Relaxed crystal structures

HfZrSeS5 (Pm), relaxed in rev-vdW-DF2:
{"group": "Pm", "cell": {"a": 5.111, "b": 3.628, "c": 9.209, "beta": 97.47}, "sites": [["Hf", "1a", 0, 0, 0], ["Zr", "1b", 0.4301, 0.5, 0.6963], ["Se", "1a", 0.1721, 0, 0.5013], ["S", "1a", 0.4768, 0, 0.9023], ["S", "1a", 0.6177, 0, 0.5365], ["S", "1b", 0.2482, 0.5, 0.1674], ["S", "1b", 0.8379, 0.5, 0.1722], ["S", "1b", 0.9538, 0.5, 0.7977]]}

ZrSeS (P3m1), relaxed in rev-vdW-DF2:
{"group": "P3m1", "cell": {"a": 3.71, "c": 5.991}, "sites": [["Zr", "1a", 0, 0, 0], ["Se", "1b", "1/3", "2/3", 0.2748], ["S", "1c", "2/3", "1/3", 0.7658]]}

ZrSeS (P-3m1), relaxed in rev-vdW-DF2:
{"group": "P-3m1", "cell": {"a": 3.709, "c": 11.974}, "sites": [["Zr", "1a", 0, 0, 0], ["Zr", "1b", 0, 0, 0.5], ["S", "2d", "1/3", "2/3", 0.1199], ["Se", "2d", "1/3", "2/3", 0.6352]]}

ZrTeS (P3m1), relaxed in rev-vdW-DF2:
{"group": "P3m1", "cell": {"a": 3.797, "c": 6.329}, "sites": [["Zr", "1a", 0, 0, 0], ["Te", "1b", "1/3", "2/3", 0.305], ["S", "1c", "2/3", "1/3", 0.7924]]}

HfZrS6 (Pm), relaxed in rev-vdW-DF2:
{"group": "Pm", "cell": {"a": 5.113, "b": 3.608, "c": 8.986, "beta": 97.19}, "sites": [["Hf", "1a", 0, 0, 0], ["Zr", "1b", 0.4319, 0.5, 0.6895], ["S", "1a", 0.1859, 0, 0.5151], ["S", "1a", 0.4786, 0, 0.9009], ["S", "1a", 0.5946, 0, 0.5115], ["S", "1b", 0.2464, 0.5, 0.1723], ["S", "1b", 0.8358, 0.5, 0.1759], ["S", "1b", 0.9541, 0.5, 0.7917]]}

Zr3Te2S4 (P3m1), relaxed in rev-vdW-DF2:
{"group": "P3m1", "cell": {"a": 3.738, "c": 18.532}, "sites": [["Zr", "1a", 0, 0, 0], ["Zr", "1a", 0, 0, 0.3056], ["Zr", "1a", 0, 0, 0.6504], ["Te", "1b", "1/3", "2/3", 0.4114], ["Te", "1b", "1/3", "2/3", 0.7561], ["S", "1b", "1/3", "2/3", 0.0767], ["S", "1c", "2/3", "1/3", 0.2335], ["S", "1c", "2/3", "1/3", 0.5775], ["S", "1c", "2/3", "1/3", 0.9227]]}

HgZrS2 (P-1), relaxed in rev-vdW-DF2:
{"group": "P-1", "cell": {"a": 3.605, "b": 6.281, "c": 9.282, "alpha": 79.4, "beta": 79.45, "gamma": 90}, "sites": [["Hg", "2i", 0.0074, 0.2563, 0.4914], ["Zr", "2i", 0.2494, 0.7492, 0.0011], ["S", "2i", 0.1724, 0.0395, 0.1648], ["S", "2i", 0.3291, 0.464, 0.8325]]}

HgZrS2 (P-3m1), relaxed in rev-vdW-DF2:
{"group": "P-3m1", "cell": {"a": 3.64, "c": 9.035}, "sites": [["Zr", "1a", 0, 0, 0], ["Hg", "1b", 0, 0, 0.5], ["S", "2d", "1/3", "2/3", 0.1625]]}

HgZrS2 (R-3m), relaxed in rev-vdW-DF2:
{"group": "R-3m", "cell": {"a": 3.63, "c": 26.182}, "sites": [["Zr", "3a", 0, 0, 0], ["Hg", "3b", 0, 0, 0.5], ["S", "6c", 0, 0, 0.2769]]}

HgZrS2 (R-3m), relaxed in r2SCAN+rVV10:
{"group": "R-3m", "cell": {"a": 3.636, "c": 25.85}, "sites": [["Zr", "3a", 0, 0, 0], ["Hg", "3b", 0, 0, 0.5], ["S", "6c", 0, 0, 0.2765]]}

ZrTeS (P-3m1), relaxed in rev-vdW-DF2:
{"group": "P-3m1", "cell": {"a": 3.755, "c": 12.692}, "sites": [["Zr", "1a", 0, 0, 0], ["Zr", "1b", 0, 0, 0.5], ["S", "2d", "1/3", "2/3", 0.1121], ["Te", "2d", "1/3", "2/3", 0.6497]]}
